Relaxed structures from a DFT study of an O vacancy near the interface of amorphous SiO2 on amorphous InGaZnO4 (model 2)

They can include metastable forms and reference structures, such as a clean host or a free molecule. Learned potentials proposed many of the starting structures, and made any amorphous part.

A periodic cell (Ga20In20O149Si35Zn20, charge +2), relaxed in r2SCAN:
244
Lattice="11 0 0 0 11 0 0 0 26.7144" pbc="T T T"
O 4.745 3.106 -0.001
In 10.969 9.046 0.026
In 8.322 5.753 0.094
O 1.306 6.958 0.089
O 3.543 9.085 0.141
Zn 8.958 1.096 0.209
O 6.96 1.408 0.155
Zn 10.66 3.396 0.625
O 7.219 3.92 0.584
O 6.639 6.883 0.732
O 6.771 9.456 0.878
Zn 5.855 0.134 0.986
O 9.723 10.504 0.967
Ga 2.518 10.517 1.094
Zn 2.79 7.644 1.241
O 9.786 7.734 1.221
Zn 0.004 6.259 1.646
Zn 2.325 2.561 1.725
O 4.188 0.035 1.817
O 9.483 2.33 1.798
O 3.898 6.222 1.751
O 1.469 9.105 1.801
O 0.94 4.105 2.011
O 1.57 0.837 2.116
O 9.127 5.315 2.121
In 8.509 9.158 2.175
Zn 10.503 0.69 2.447
In 7.907 3.413 2.628
In 5.727 6.586 2.599
O 3.373 3.302 3.119
O 1.181 6.707 3.16
In 2.773 5.283 3.263
O 6.557 1.995 3.362
O 7.537 7.612 3.375
Ga 4.514 10.2 3.472
O 8.917 10.741 3.495
Ga 1.556 8.491 3.622
O 6.798 5.044 3.672
O 3.479 8.677 3.678
O 6.324 10.146 3.713
Ga 8.553 5.996 3.782
In 0.146 3.543 3.875
Zn 4.772 2.364 4.028
Zn 1.902 0.715 4.155
O 0.191 1.561 4.28
Ga 7.337 0.62 4.351
O 9.233 4.026 4.439
O 4.444 6.21 4.409
O 3.801 0.574 4.483
O 0.857 9.916 4.615
Zn 6.866 8.663 5.028
Zn 10.055 0.005 5.133
O 1.598 4.618 5.192
Ga 5.772 5.168 5.377
O 9.449 6.556 5.353
Ga 3.74 7.687 5.454
O 8.604 1.274 5.568
O 1.817 7.736 5.58
O 4.678 3.62 5.706
O 4.999 9.014 5.93
O 6.665 6.79 5.979
O 8.301 9.514 6.053
O 6.126 0.929 6.2
Ga 2.857 3.59 6.237
In 0.391 6.282 6.223
O 2.501 1.769 6.403
In 9.028 3.128 6.423
In 4.243 0.071 6.529
O 7.203 4.351 6.494
Ga 1.082 9.418 6.474
Ga 8.203 5.987 6.742
O 10.984 10.916 6.941
O 4.092 6.583 6.983
Zn 7.794 0.24 7.194
Zn 6.117 2.681 7.18
O 10.976 3.004 7.157
Ga 0.918 1.434 7.341
O 2.67 9.812 7.299
Zn 5.665 7.713 7.443
O 10.874 8.242 7.471
Ga 9.044 8.722 7.498
O 9.665 5.245 7.748
O 8.021 2.072 8.021
O 2.805 4.072 8.037
O 1.305 6.126 8.159
O 8.077 7.25 8.223
Ga 3.229 5.924 8.44
Zn 0.456 4.34 8.534
O 4.322 0.596 8.613
O 8.439 9.988 8.719
Zn 3.286 2.413 9.003
O 5.519 3.001 8.99
O 5.5 8.793 8.953
O 1.453 1.522 9.111
Ga 0.82 7.691 9.247
In 3.567 9.603 9.178
Ga 8.919 6.034 9.494
Ga 8.275 2.603 9.72
O 4.661 5.836 9.697
O 2.761 7.571 9.664
Zn 10.074 10.338 9.712
O 7.875 4.457 9.765
Ga 5.932 4.51 9.927
O 0.788 9.485 9.983
O 10.429 6.907 10.16
O 9.597 1.296 10.272
In 7.1 8.717 10.251
In 5.282 1.115 10.45
O 0.087 3.833 10.398
Ga 0.339 2.014 10.471
O 3.756 2.459 10.907
O 7.957 6.865 11.009
O 3.667 10.55 11.065
O 7.213 2.053 11.165
Ga 3.877 6.979 11.204
O 9.014 9.472 11.291
O 6.373 10.473 11.277
O 5.828 4.509 11.809
O 5.521 7.791 11.809
In 1.711 10.239 11.783
In 8.235 0.305 11.873
O 0.773 1.148 11.986
Zn 0.096 4.672 12.09
In 9.719 7.718 12.148
Ga 4.06 3.639 12.221
O 3.32 5.531 12.206
O 2.953 8.341 12.371
In 6.752 6.217 12.741
In 4.737 9.597 12.67
Zn 7.035 3.172 12.807
O 0.078 6.354 12.841
Zn 1.549 7.413 13.306
O 0.389 9.122 13.277
O 5.339 2.477 13.394
O 2.681 3.465 13.458
O 10.539 3.493 13.592
O 8.133 4.543 13.562
O 8.253 7.327 13.733
O 8.566 0.742 13.778
O 2.137 10.94 13.841
In 1.158 2.019 13.86
O 5.426 10.875 14.05
In 3.233 5.249 14.344
O 5.209 6.241 14.337
Si 0.959 10.066 14.516
Si 5.253 1.365 14.614
Si 9.353 4.054 14.582
O 10.838 0.165 14.963
O 8.98 9.369 14.998
Si 9.204 10.956 15.021
O 2.064 6.739 15.16
Si 8.162 8.012 15.209
O 3.841 1.596 15.364
O 8.72 2.898 15.501
O 6.579 8.207 15.512
O 4.029 8.365 15.513
Si 5.263 7.302 15.59
O 6.383 1.745 15.72
O 1.454 2.721 15.742
O 9.897 5.131 15.686
O 1.464 9.19 15.77
Si 2.532 8.02 16.08
Si 2.959 2.621 16.221
O 3.745 4.156 16.192
O 8.616 0.492 16.415
Si 7.832 1.903 16.404
O 8.737 7.234 16.483
O 5.054 6.368 16.897
Si 9.383 5.863 17.052
Si 4.587 4.91 17.43
O 2.618 7.764 17.648
O 3.004 2.181 17.75
O 5.855 4.048 17.828
O 7.787 2.409 17.933
O 8.274 5.004 17.853
O 10.508 6.265 18.145
O 0.633 0.933 18.457
Si 7.327 3.855 18.476
O 3.593 5.018 18.671
Si 1.884 1.933 18.867
Si 2.566 8.069 19.241
O 1.25 3.335 19.34
O 9.799 9.899 19.273
O 2.957 9.604 19.532
Si 10.769 0.174 19.614
Si 10.811 6.668 19.7
O 1.093 7.645 19.727
O 2.782 1.242 20.025
O 7.271 3.882 20.086
O 3.611 7.175 20.078
Si 3.75 5.576 20.195
O 9.83 1.236 20.424
O 9.639 7.538 20.412
O 0.06 5.31 20.564
Si 9.228 9.089 20.601
Si 2.487 10.755 20.575
Si 1.175 4.143 20.735
O 0.89 10.631 20.669
O 5.197 5.293 20.789
O 7.638 9.128 20.963
O 2.594 4.864 21.065
Si 6.431 4.441 21.36
Si 9.321 0.657 21.86
O 0.905 3.026 21.881
O 9.757 10.047 21.862
O 7.701 0.59 21.996
O 3.142 10.65 22.019
O 5.817 3.229 22.248
Si 7.182 10.044 22.249
O 7.342 5.404 22.254
O 5.59 9.884 22.327
O 9.99 1.571 23.012
Si 4.363 10.635 23.042
Si 0.415 2.317 23.234
O 8.767 7.366 23.361
O 4.911 1.077 23.511
O 9.595 4.956 23.49
Si 8.221 5.841 23.529
Si 5.311 2.626 23.637
O 7.787 9.7 23.728
O 1.351 1.23 24.031
O 3.94 3.335 24.213
O 3.804 9.865 24.343
O 0.446 3.469 24.367
O 0.896 6.003 24.41
Si 8.826 8.629 24.368
Si 10.739 4.883 24.593
O 6.459 2.86 24.778
O 10.277 9.123 24.816
O 7.499 5.612 24.932
O 3.143 7.314 24.93
O 5.546 8.293 25.42
Si 3.97 8.646 25.36
Si 2.043 6.28 25.509
Si 1.174 1.224 25.652
Si 3.457 3.444 25.742
O 8.128 8.143 25.79
O 2.751 4.874 25.983
O 10.752 1.757 26.223
O 10.205 4.909 26.162
O 1.496 10.749 26.247
O 2.364 2.291 26.289
Si 6.357 2.88 26.397
Si 6.695 8.228 26.521

A periodic cell (Ga20In20O149Si35Zn20), relaxed in r2SCAN:
244
Lattice="11 0 0 0 11 0 0 0 26.7144" pbc="T T T"
In 8.362 5.71 0.033
O 6.972 1.357 0.121
In 0.077 8.981 0.071
Zn 9.019 1.07 0.21
O 3.578 9.081 0.157
O 7.25 3.871 0.475
Zn 10.653 3.472 0.65
O 6.718 6.873 0.717
O 6.867 9.442 0.937
Zn 5.897 0.095 1
O 9.804 10.481 0.951
Ga 2.583 10.538 1.141
Zn 2.757 7.573 1.279
O 9.869 7.737 1.323
Zn 2.258 2.623 1.724
O 4.04 6.243 1.73
O 9.476 2.315 1.75
O 4.256 0.045 1.871
O 1.516 9.179 1.851
O 9.031 5.281 2.042
O 0.884 4.109 2.086
O 1.627 0.872 2.174
In 8.617 9.15 2.232
Zn 10.846 6.371 2.265
Zn 10.59 0.739 2.442
In 7.895 3.438 2.543
In 5.799 6.677 2.616
O 3.511 3.337 2.913
O 1.593 6.823 2.954
O 6.607 2 3.341
In 2.958 5.273 3.29
O 7.555 7.633 3.443
O 9.026 10.82 3.449
Ga 4.594 10.313 3.572
O 6.79 5.074 3.695
Ga 1.682 8.57 3.667
Ga 8.552 5.959 3.797
O 3.579 8.803 3.78
O 6.401 10.211 3.826
Zn 4.81 2.42 3.987
In 0.121 3.606 3.971
Ga 7.508 0.65 4.226
Zn 1.919 0.789 4.237
O 0.169 1.604 4.329
O 10.214 6.533 4.326
O 9.119 3.979 4.371
O 4.52 6.344 4.451
O 3.863 0.677 4.58
O 0.938 9.995 4.65
O 1.642 4.648 5.142
Zn 6.949 8.668 5.137
Zn 10.023 10.931 5.221
Ga 5.758 5.19 5.387
O 4.544 3.727 5.46
Ga 3.808 7.788 5.511
O 1.872 7.786 5.564
O 8.505 1.228 5.687
O 8.658 9.321 5.793
O 5.123 9.083 6.026
In 0.333 6.347 6.093
Ga 2.855 3.618 6.197
O 6.696 6.763 6.184
In 8.916 3.232 6.347
O 2.441 1.81 6.47
Ga 1.165 9.488 6.489
O 6.941 4.24 6.568
In 4.238 0.204 6.677
O 6.033 1.146 6.726
O 9.555 5.38 7.034
O 0.02 10.957 6.995
O 10.907 3.116 7.099
O 4.061 6.711 7.07
O 2.761 9.854 7.32
Ga 0.808 1.555 7.388
Ga 7.751 5.812 7.404
O 10.959 8.281 7.422
Ga 9.118 8.788 7.433
Zn 7.771 0.578 7.457
Zn 5.604 7.836 7.582
Zn 6.136 2.807 7.698
O 3.135 4.082 7.958
O 8.176 2.438 8.197
O 1.162 6.021 8.163
Zn 10.845 4.535 8.45
Ga 3.089 5.936 8.395
O 8.184 7.488 8.365
O 8.523 10.175 8.541
O 4.184 0.737 8.892
Zn 3.134 2.387 8.923
O 5.454 8.882 9.135
O 1.356 1.668 9.155
O 7.457 5.162 9.177
Ga 0.77 7.796 9.18
In 3.488 9.731 9.318
O 2.657 7.681 9.529
Zn 10.185 10.556 9.59
O 6.003 2.977 9.702
Ga 8.044 3.407 9.768
Ga 8.815 6.338 9.834
O 0.906 9.662 9.809
O 4.288 5.8 9.865
O 9.744 4.548 10.083
In 7.232 9.208 10.144
O 9.86 1.351 10.236
O 10.363 7.31 10.21
Ga 5.024 4.292 10.544
Ga 0.428 2.187 10.674
O 3.643 2.992 10.807
O 6.687 0.094 10.936
In 4.983 1.203 10.941
Ga 3.555 7.042 11.16
O 7.816 7.219 11.168
O 9.048 9.749 11.204
O 3.593 10.534 11.329
O 8.138 2.923 11.559
Ga 2.097 3.793 11.636
In 8.483 0.793 11.753
In 1.478 10.14 11.774
Zn 9.936 4.528 12.069
O 2.684 5.579 12.074
O 5.042 7.783 12.07
O 0.79 1.087 12.177
O 5.531 4.737 12.278
In 9.584 7.997 12.259
O 2.425 8.182 12.272
O 10.548 6.222 12.797
In 6.628 6.519 12.773
Zn 6.881 3.409 12.952
Zn 1.304 6.755 13.113
O 5.685 1.92 13.162
O 0.089 9.151 13.233
In 4.062 9.341 13.163
O 2.474 3.366 13.394
O 8.13 4.897 13.544
O 10.239 3.406 13.748
O 8.732 0.6 13.751
O 8.046 7.722 13.839
In 3.674 4.963 13.949
O 2.261 10.409 13.895
In 0.879 2.057 14.003
O 5.371 10.501 14.125
Si 5.374 1.043 14.522
O 5.308 6.23 14.479
Si 0.905 9.783 14.492
Si 9.118 4.183 14.653
O 2.22 6.346 14.925
O 0 0.04 15.027
O 3.947 1.567 15.136
Si 9.335 10.996 15.076
O 8.05 3.203 15.39
O 3.872 8.246 15.446
Si 8.023 8.163 15.394
O 8.879 9.511 15.49
O 1.195 8.687 15.637
Si 5.191 7.291 15.71
O 6.411 1.296 15.766
O 1.525 2.538 15.829
O 9.843 5.025 15.838
O 6.449 8.263 15.824
Si 2.389 7.631 15.907
Si 3.082 2.486 16.122
O 3.836 4.031 16.082
O 9.003 0.924 16.343
Si 7.76 1.937 16.362
O 8.635 7.168 16.5
O 4.919 6.343 16.985
Si 9.321 5.861 17.13
Si 4.555 4.812 17.365
O 2.466 7.473 17.506
O 3.178 2.009 17.656
O 5.88 4.041 17.763
O 7.738 2.383 17.914
O 8.271 5.008 18.006
O 10.489 6.294 18.156
O 0.76 0.805 18.405
Si 7.303 3.819 18.491
O 3.589 4.806 18.637
Si 2.041 1.788 18.778
Si 2.561 7.912 19.067
O 1.414 3.185 19.288
O 2.96 9.461 19.301
O 9.877 9.804 19.275
Si 10.879 0.073 19.57
Si 10.852 6.582 19.714
O 1.151 7.531 19.737
O 2.927 1.063 19.933
O 3.669 7.071 19.872
O 7.237 3.777 20.096
Si 3.788 5.486 20.106
O 9.963 1.161 20.375
Si 2.592 10.568 20.444
O 0.113 5.159 20.468
O 9.728 7.463 20.492
Si 9.326 9.025 20.635
O 0.997 10.503 20.61
Si 1.265 4.024 20.662
O 5.241 5.294 20.724
O 2.64 4.818 21.02
O 7.74 9.081 21.009
Si 6.446 4.435 21.349
Si 9.434 0.622 21.821
O 1.021 2.917 21.819
O 7.813 0.562 21.95
O 9.872 10.014 21.859
O 3.275 10.356 21.865
O 5.784 3.272 22.247
O 7.4 5.403 22.192
Si 7.302 10.029 22.283
O 5.719 9.863 22.398
O 10.079 1.554 22.965
Si 4.401 10.569 22.984
Si 0.506 2.291 23.208
O 4.787 1.098 23.309
O 8.788 7.385 23.349
O 9.674 4.998 23.413
Si 8.277 5.842 23.48
Si 5.25 2.607 23.595
O 7.934 9.743 23.76
O 1.414 1.221 24.047
O 3.916 3.342 24.204
O 0.521 3.491 24.274
O 0.983 6.013 24.339
O 3.86 9.889 24.338
Si 8.922 8.617 24.396
Si 10.814 4.903 24.531
O 6.426 2.736 24.718
O 10.383 9.055 24.841
O 7.538 5.576 24.863
O 3.281 7.33 24.854
Si 2.115 6.363 25.442
Si 4.037 8.674 25.381
O 5.633 8.388 25.452
Si 1.215 1.257 25.675
Si 3.469 3.499 25.747
O 8.207 8.125 25.804
O 2.8 4.949 25.97
O 10.24 4.9 26.07
O 10.783 1.804 26.197
O 2.36 2.371 26.294
Si 6.365 2.818 26.341
O 1.574 10.807 26.29
Si 6.78 8.237 26.552
O 4.771 3.109 26.669
O 1.381 7.135 26.657

A periodic cell (Ga20In20O149Si35Zn20), relaxed in r2SCAN:
244
Lattice="11 0 0 0 11 0 0 0 26.7144" pbc="T T T"
O 6.976 1.425 0.147
In 8.393 5.778 0.067
In 0.028 9.018 0.05
Zn 9.018 1.129 0.222
O 3.54 9.063 0.162
O 7.25 3.935 0.507
Zn 10.701 3.499 0.636
O 6.714 6.909 0.735
O 6.827 9.484 0.904
Zn 5.892 0.157 1.005
O 9.765 10.518 0.958
Ga 2.559 10.525 1.126
Zn 2.693 7.567 1.262
O 9.775 7.771 1.27
Zn 2.333 2.573 1.723
O 3.983 6.235 1.695
O 4.234 0.053 1.838
O 9.51 2.368 1.775
O 1.453 9.182 1.83
O 0.976 4.077 2.048
O 9.058 5.321 2.074
O 1.626 0.858 2.169
In 8.54 9.188 2.228
Zn 10.754 6.497 2.312
Zn 10.585 0.725 2.428
In 7.893 3.455 2.556
In 5.742 6.662 2.598
O 3.541 3.326 2.942
O 1.522 6.831 2.944
In 2.882 5.249 3.223
O 6.606 2.009 3.343
O 7.492 7.648 3.447
Ga 4.57 10.296 3.53
O 9.006 10.797 3.486
O 6.764 5.073 3.673
Ga 1.641 8.592 3.65
O 3.545 8.784 3.715
Ga 8.504 5.986 3.821
O 6.383 10.212 3.76
In 0.092 3.605 3.87
Zn 4.82 2.411 4.037
Ga 7.462 0.65 4.268
Zn 1.925 0.825 4.258
O 0.165 1.623 4.28
O 9.137 4.052 4.376
O 4.469 6.299 4.414
O 10.106 6.706 4.372
O 3.86 0.656 4.55
O 0.919 10.023 4.643
O 1.576 4.653 5.098
Zn 6.885 8.681 5.111
Zn 10.085 0.064 5.186
Ga 5.723 5.163 5.367
O 4.53 3.696 5.543
O 1.825 7.798 5.529
Ga 3.752 7.755 5.457
O 8.564 1.295 5.621
O 5.059 9.05 5.962
O 8.394 9.518 5.997
In 0.288 6.372 6.067
Ga 2.785 3.628 6.182
O 6.662 6.73 6.16
In 8.953 3.237 6.344
O 2.4 1.803 6.382
O 6.099 1.025 6.481
O 6.979 4.211 6.5
Ga 1.126 9.508 6.483
In 4.234 0.172 6.636
O 4.011 6.684 7.014
O 0.008 10.994 6.987
O 9.539 5.351 7.055
O 10.891 3.079 7.182
Zn 7.8 0.383 7.273
O 2.725 9.834 7.304
Ga 0.862 1.55 7.437
Ga 7.721 5.779 7.375
O 10.9 8.316 7.404
Zn 6.177 2.684 7.521
Zn 5.564 7.798 7.507
Ga 9.07 8.791 7.497
O 2.871 4.12 7.944
O 8.148 2.313 8.14
O 1.116 6.109 8.136
Zn 10.928 4.568 8.415
Ga 3.044 5.962 8.375
O 8.196 7.408 8.36
O 8.49 10.153 8.661
O 4.224 0.672 8.762
Zn 3.312 2.496 8.957
O 5.467 8.809 9.067
O 1.439 1.685 9.181
O 7.326 5.139 9.165
Ga 0.744 7.824 9.18
O 5.437 3.001 9.255
In 3.549 9.713 9.272
O 2.634 7.699 9.547
Zn 10.092 10.583 9.714
Ga 8.623 2.889 9.792
O 4.3 5.818 9.781
Ga 8.784 6.238 9.829
O 0.781 9.656 9.874
Ga 5.703 4.635 10.036
O 9.733 4.452 10.062
O 10.362 7.202 10.194
In 7.162 9.087 10.207
O 9.847 1.487 10.336
Ga 0.576 2.175 10.716
In 5.062 1.316 10.822
O 3.487 2.689 10.923
Ga 3.697 7.026 11.147
O 7.876 7.197 11.148
O 6.488 10.864 11.111
O 7.561 2.52 11.23
O 3.621 10.558 11.243
O 9.02 9.742 11.299
Ga 2.357 3.837 11.721
In 1.576 10.143 11.758
In 8.258 0.64 11.897
Zn 10.733 4.525 11.907
O 5.845 4.811 11.854
O 5.216 7.855 11.969
O 0.821 1.071 12.182
O 2.872 5.62 12.18
In 9.668 7.937 12.223
O 2.608 8.219 12.262
Zn 6.857 3.438 12.819
O 10.742 6.212 12.758
In 6.691 6.473 12.763
In 4.24 9.459 13.02
Zn 1.42 6.947 13.143
O 5.741 1.961 13.252
O 0.223 9.04 13.264
O 2.45 3.42 13.514
O 10.29 3.424 13.618
O 8.055 4.804 13.576
O 8.745 0.659 13.836
O 8.169 7.61 13.809
O 2.328 10.441 13.855
In 0.88 2.05 14.014
In 3.494 5.039 14.192
O 5.445 10.527 14.197
O 5.254 6.205 14.404
Si 0.994 9.811 14.488
Si 5.433 1.08 14.587
Si 9.168 4.151 14.576
O 0.027 0.05 14.97
O 2.148 6.455 15.039
Si 9.37 10.962 15.109
O 3.984 1.553 15.198
Si 8.103 8.094 15.35
O 8.298 3.099 15.449
O 8.96 9.443 15.397
O 3.937 8.252 15.486
O 9.892 5.063 15.732
Si 5.226 7.259 15.662
O 6.517 8.191 15.716
O 1.298 8.841 15.737
O 6.459 1.34 15.838
O 1.533 2.484 15.859
Si 2.447 7.74 15.998
Si 3.089 2.448 16.167
O 3.823 4.017 16.153
O 9.011 0.776 16.443
Si 7.853 1.895 16.416
O 8.689 7.163 16.515
O 4.988 6.3 16.941
Si 9.385 5.827 17.075
Si 4.595 4.801 17.408
O 2.548 7.541 17.584
O 3.182 1.995 17.705
O 5.907 4.013 17.813
O 8.325 4.971 17.94
O 7.803 2.368 17.963
O 10.543 6.252 18.125
O 0.75 0.811 18.419
Si 7.359 3.813 18.5
O 3.609 4.855 18.66
Si 2.021 1.8 18.806
Si 2.575 7.946 19.154
O 1.394 3.211 19.28
O 9.859 9.81 19.259
O 2.981 9.487 19.409
Si 10.856 0.078 19.57
Si 10.849 6.586 19.69
O 1.133 7.558 19.746
O 2.884 1.102 19.993
O 3.651 7.081 19.976
O 7.301 3.835 20.109
Si 3.785 5.49 20.149
O 9.934 1.164 20.369
O 9.691 7.46 20.432
O 0.11 5.181 20.476
Si 2.559 10.61 20.514
Si 9.29 9.021 20.605
O 0.961 10.513 20.628
Si 1.247 4.032 20.665
O 5.241 5.275 20.744
O 2.634 4.797 21.039
O 7.701 9.079 20.974
Si 6.468 4.444 21.36
Si 9.401 0.615 21.81
O 0.979 2.916 21.806
O 9.828 10.003 21.841
O 7.779 0.563 21.921
O 3.207 10.442 21.955
O 5.829 3.255 22.244
O 7.369 5.437 22.229
Si 7.254 10.033 22.243
O 5.666 9.884 22.349
O 10.05 1.538 22.961
Si 4.392 10.605 23.018
Si 0.474 2.287 23.199
O 8.796 7.4 23.349
O 4.833 1.112 23.371
O 9.642 4.995 23.412
Si 8.265 5.866 23.503
Si 5.283 2.634 23.61
O 7.869 9.742 23.725
O 1.395 1.228 24.036
O 3.939 3.375 24.193
O 0.492 3.491 24.262
O 0.952 6.02 24.307
Si 8.884 8.651 24.378
O 3.872 9.918 24.375
Si 10.79 4.905 24.52
O 6.448 2.801 24.739
O 3.234 7.353 24.826
O 10.334 9.127 24.825
O 7.55 5.619 24.901
Si 2.074 6.38 25.416
Si 4.008 8.673 25.385
O 5.594 8.352 25.452
Si 1.214 1.27 25.665
Si 3.466 3.527 25.73
O 8.172 8.166 25.786
O 2.765 4.966 25.94
O 10.238 4.913 26.067
O 10.791 1.825 26.204
O 2.38 2.371 26.27
O 1.555 10.814 26.275
Si 6.369 2.887 26.361
Si 6.75 8.257 26.545
O 1.328 7.156 26.621
O 4.768 3.169 26.669

A periodic cell (Ga20In20O149Si35Zn20), relaxed in r2SCAN:
244
Lattice="11 0 0 0 11 0 0 0 26.7144" pbc="T T T"
O 6.972 1.448 0.142
In 8.389 5.799 0.086
In 10.994 9.027 0.053
Zn 9.014 1.142 0.223
O 3.517 9.05 0.164
O 7.238 3.953 0.527
Zn 10.701 3.51 0.63
O 6.691 6.916 0.736
O 6.796 9.492 0.902
Zn 5.886 0.179 0.994
O 9.741 10.528 0.974
Ga 2.537 10.515 1.115
Zn 2.662 7.555 1.252
O 9.732 7.782 1.268
Zn 2.342 2.549 1.716
O 3.954 6.224 1.688
O 4.22 0.051 1.809
O 9.515 2.381 1.781
O 1.43 9.174 1.826
O 0.996 4.061 2.034
O 9.061 5.318 2.079
O 1.613 0.846 2.159
In 8.497 9.205 2.244
Zn 10.714 6.528 2.327
Zn 10.554 0.716 2.439
In 7.881 3.432 2.566
In 5.716 6.646 2.588
O 3.535 3.314 2.946
O 1.491 6.82 2.934
In 2.843 5.23 3.199
O 6.594 1.988 3.356
O 7.466 7.63 3.441
Ga 4.553 10.265 3.482
O 8.954 10.794 3.514
O 6.746 5.056 3.649
Ga 1.628 8.578 3.644
O 3.532 8.754 3.705
In 0.075 3.588 3.834
Ga 8.487 5.976 3.817
O 6.357 10.182 3.75
Zn 4.807 2.386 4.02
Zn 1.91 0.808 4.251
O 0.158 1.611 4.265
Ga 7.383 0.637 4.369
O 9.134 4.048 4.37
O 4.44 6.256 4.412
O 10.077 6.718 4.381
O 3.841 0.625 4.511
O 0.903 10.003 4.639
O 1.567 4.621 5.085
Zn 6.87 8.664 5.099
Zn 10.085 0.059 5.168
Ga 5.715 5.134 5.338
Ga 3.729 7.711 5.46
O 1.81 7.768 5.52
O 8.602 1.296 5.625
O 4.549 3.636 5.586
O 5.037 9.007 5.964
O 8.347 9.513 6.031
In 0.271 6.343 6.062
O 6.654 6.714 6.127
Ga 2.771 3.591 6.175
O 6.145 0.941 6.306
In 8.98 3.224 6.345
O 2.391 1.765 6.372
O 7.007 4.202 6.433
Ga 1.099 9.48 6.476
In 4.252 0.1 6.558
O 9.539 5.327 7.041
O 4 6.642 7.025
O 10.996 10.969 6.989
O 10.89 3.039 7.215
Zn 7.846 0.358 7.269
Zn 6.135 2.651 7.31
Ga 7.728 5.773 7.326
O 2.711 9.801 7.27
O 10.882 8.289 7.398
Ga 0.87 1.513 7.46
Zn 5.571 7.748 7.49
Ga 9.058 8.775 7.513
O 2.821 4.086 7.938
O 8.089 2.261 8.099
O 1.095 6.083 8.124
Zn 10.94 4.524 8.45
Ga 3.014 5.921 8.379
O 8.191 7.383 8.369
O 4.287 0.597 8.651
O 8.485 10.121 8.696
Zn 3.267 2.458 8.959
O 5.379 2.98 9.044
O 7.244 5.173 9.091
O 5.473 8.721 9.07
O 1.445 1.634 9.21
Ga 0.734 7.774 9.178
In 3.555 9.634 9.2
O 2.64 7.634 9.543
Zn 10.122 10.53 9.71
Ga 8.622 2.777 9.754
O 4.246 5.712 9.813
Ga 8.783 6.154 9.807
Ga 5.704 4.576 9.873
O 0.8 9.596 9.867
O 9.609 4.404 9.964
O 10.347 7.145 10.175
In 7.171 8.927 10.235
O 9.814 1.406 10.352
In 5.248 1.213 10.527
Ga 0.571 2.304 10.72
O 3.631 2.497 10.923
O 7.395 2.359 11.089
O 3.683 10.524 11.12
Ga 3.744 7.028 11.154
O 7.884 7.027 11.185
O 6.484 10.699 11.176
O 9.036 9.605 11.31
In 1.654 10.179 11.704
In 8.295 0.523 11.84
Zn 10.967 4.453 11.832
O 5.672 4.575 11.801
O 5.329 7.817 11.921
Ga 3.794 3.901 11.996
O 0.886 1.084 12.101
In 9.705 7.819 12.232
O 2.719 8.254 12.239
O 3.109 5.646 12.3
O 10.894 6.151 12.688
Zn 6.971 3.289 12.792
In 6.677 6.355 12.796
In 4.395 9.537 12.884
Zn 1.454 7.088 13.144
O 0.321 8.955 13.301
O 5.725 2.046 13.4
O 8.093 4.737 13.444
O 2.91 3.395 13.542
O 10.394 3.461 13.673
O 8.738 0.784 13.767
In 1.094 2.162 13.828
O 8.207 7.515 13.829
O 2.388 10.486 13.768
O 5.504 10.537 14.207
In 3.338 5.184 14.432
O 5.256 6.212 14.441
Si 1.063 9.878 14.448
Si 9.206 4.161 14.539
Si 5.479 1.079 14.67
O 0.054 0.107 14.825
Si 9.41 0.054 15.007
O 2.044 6.621 15.131
O 8.929 9.539 15.235
O 4.039 1.469 15.35
Si 8.156 8.142 15.323
O 8.269 3.152 15.401
O 3.994 8.263 15.56
O 1.595 2.592 15.718
O 9.824 5.144 15.7
Si 5.278 7.267 15.702
O 6.578 8.183 15.735
O 1.411 9.056 15.798
O 6.531 1.303 15.912
Si 2.48 7.888 16.076
Si 3.111 2.463 16.171
O 3.846 4.033 16.222
O 9.11 0.852 16.371
Si 7.921 1.941 16.406
O 8.831 7.329 16.536
O 5.048 6.293 16.98
Si 9.372 5.908 17.064
Si 4.619 4.812 17.473
O 3.081 2.037 17.716
O 2.569 7.629 17.65
O 7.923 2.462 17.942
O 5.887 3.966 17.899
O 8.227 5.104 17.88
O 10.533 6.218 18.155
O 0.685 0.855 18.441
Si 7.387 3.872 18.499
O 3.594 4.911 18.69
Si 1.949 1.845 18.831
Si 2.559 7.99 19.23
O 1.333 3.262 19.298
O 9.818 9.836 19.271
O 2.969 9.525 19.502
Si 10.804 0.109 19.591
Si 10.824 6.607 19.711
O 1.097 7.596 19.767
O 2.824 1.157 20.015
O 7.357 3.902 20.113
O 3.613 7.105 20.061
Si 3.766 5.51 20.193
O 9.874 1.185 20.392
O 9.649 7.479 20.427
O 0.095 5.226 20.534
Si 9.247 9.038 20.611
Si 2.513 10.672 20.562
Si 1.216 4.061 20.699
O 5.235 5.276 20.75
O 0.915 10.556 20.65
O 7.656 9.093 20.975
O 2.622 4.794 21.073
Si 6.479 4.465 21.36
Si 9.353 0.627 21.832
O 0.937 2.927 21.819
O 7.731 0.573 21.941
O 9.781 10.014 21.853
O 3.152 10.544 22.012
O 5.854 3.256 22.234
Si 7.203 10.04 22.245
O 7.342 5.471 22.251
O 5.611 9.899 22.335
O 10.011 1.544 22.983
Si 4.37 10.64 23.044
Si 0.438 2.292 23.21
O 4.864 1.127 23.414
O 9.617 4.997 23.419
O 8.796 7.413 23.36
Si 8.252 5.885 23.52
Si 5.302 2.659 23.612
O 7.812 9.738 23.725
O 1.37 1.232 24.032
O 3.949 3.398 24.181
O 0.467 3.495 24.274
O 0.93 6.024 24.293
Si 8.854 8.672 24.381
O 3.86 9.937 24.396
Si 10.769 4.912 24.523
O 6.462 2.848 24.742
O 3.209 7.364 24.811
O 10.295 9.174 24.831
O 7.543 5.644 24.922
Si 2.051 6.387 25.402
O 5.571 8.346 25.45
Si 3.987 8.675 25.385
Si 1.204 1.272 25.662
Si 3.459 3.538 25.716
O 8.149 8.184 25.79
O 2.747 4.972 25.924
O 10.226 4.926 26.072
O 10.785 1.83 26.209
O 2.38 2.371 26.253
O 1.538 10.812 26.266
Si 6.366 2.914 26.364
Si 6.725 8.263 26.546
O 1.3 7.161 26.606
O 4.76 3.185 26.662
